Relaxed structures: TiMnTe4

Hydrostatic pressure was applied to TiMnTe4. The atoms and the lattice relaxed at each pressure.

TiMnTe4 (P-3m1), at 0.5 GPa, spin-polarized, relaxed in r2SCAN+rVV10 (our DFT code):
{"group": "P-3m1", "cell": {"a": 3.824, "c": 12.629}, "sites": [["Mn", "1a", 0, 0, 0], ["Te", "2d", "1/3", "2/3", 0.1211], ["Te", "2d", "1/3", "2/3", 0.6324], ["Ti", "1b", 0, 0, 0.5]]}

TiMnTe4 (P-3m1), at 0.5 GPa, spin-polarized, relaxed in rVV10 (our DFT code):
{"group": "P-3m1", "cell": {"a": 3.84, "c": 12.631}, "sites": [["Mn", "1a", 0, 0, 0], ["Te", "2d", "1/3", "2/3", 0.121], ["Te", "2d", "1/3", "2/3", 0.6352], ["Ti", "1b", 0, 0, 0.5]]}

TiMnTe4 (P-3m1), at 1 GPa, spin-polarized, relaxed in r2SCAN+rVV10 (our DFT code):
{"group": "P-3m1", "cell": {"a": 3.813, "c": 12.507}, "sites": [["Mn", "1a", 0, 0, 0], ["Te", "2d", "1/3", "2/3", 0.1221], ["Te", "2d", "1/3", "2/3", 0.6336], ["Ti", "1b", 0, 0, 0.5]]}

TiMnTe4 (P-3m1), at 1 GPa, spin-polarized, relaxed in rVV10 (our DFT code):
{"group": "P-3m1", "cell": {"a": 3.828, "c": 12.541}, "sites": [["Mn", "1a", 0, 0, 0], ["Te", "2d", "1/3", "2/3", 0.1218], ["Te", "2d", "1/3", "2/3", 0.6362], ["Ti", "1b", 0, 0, 0.5]]}

TiMnTe4 (P-3m1), at 1.5 GPa, spin-polarized, relaxed in r2SCAN+rVV10 (our DFT code):
{"group": "P-3m1", "cell": {"a": 3.804, "c": 12.401}, "sites": [["Mn", "1a", 0, 0, 0], ["Te", "2d", "1/3", "2/3", 0.123], ["Te", "2d", "1/3", "2/3", 0.6347], ["Ti", "1b", 0, 0, 0.5]]}

TiMnTe4 (P-3m1), at 1.5 GPa, spin-polarized, relaxed in rVV10 (our DFT code):
{"group": "P-3m1", "cell": {"a": 3.816, "c": 12.47}, "sites": [["Mn", "1a", 0, 0, 0], ["Te", "2d", "1/3", "2/3", 0.1225], ["Te", "2d", "1/3", "2/3", 0.6371], ["Ti", "1b", 0, 0, 0.5]]}

TiMnTe4 (P-3m1), at 2 GPa, spin-polarized, relaxed in r2SCAN+rVV10 (our DFT code):
{"group": "P-3m1", "cell": {"a": 3.794, "c": 12.316}, "sites": [["Mn", "1a", 0, 0, 0], ["Te", "2d", "1/3", "2/3", 0.1238], ["Te", "2d", "1/3", "2/3", 0.6357], ["Ti", "1b", 0, 0, 0.5]]}

TiMnTe4 (P-3m1), at 2 GPa, spin-polarized, relaxed in rVV10 (our DFT code):
{"group": "P-3m1", "cell": {"a": 3.803, "c": 12.408}, "sites": [["Mn", "1a", 0, 0, 0], ["Te", "2d", "1/3", "2/3", 0.1231], ["Te", "2d", "1/3", "2/3", 0.6378], ["Ti", "1b", 0, 0, 0.5]]}

TiMnTe4 (P-3m1), at 2 GPa, spin-polarized, relaxed in LDA (CP2K):
{"group": "P-3m1", "cell": {"a": 3.696, "c": 12.038}, "sites": [["Mn", "1a", 0, 0, 0], ["Te", "2d", "1/3", "2/3", 0.1249], ["Te", "2d", "1/3", "2/3", 0.6397], ["Ti", "1b", 0, 0, 0.5]]}
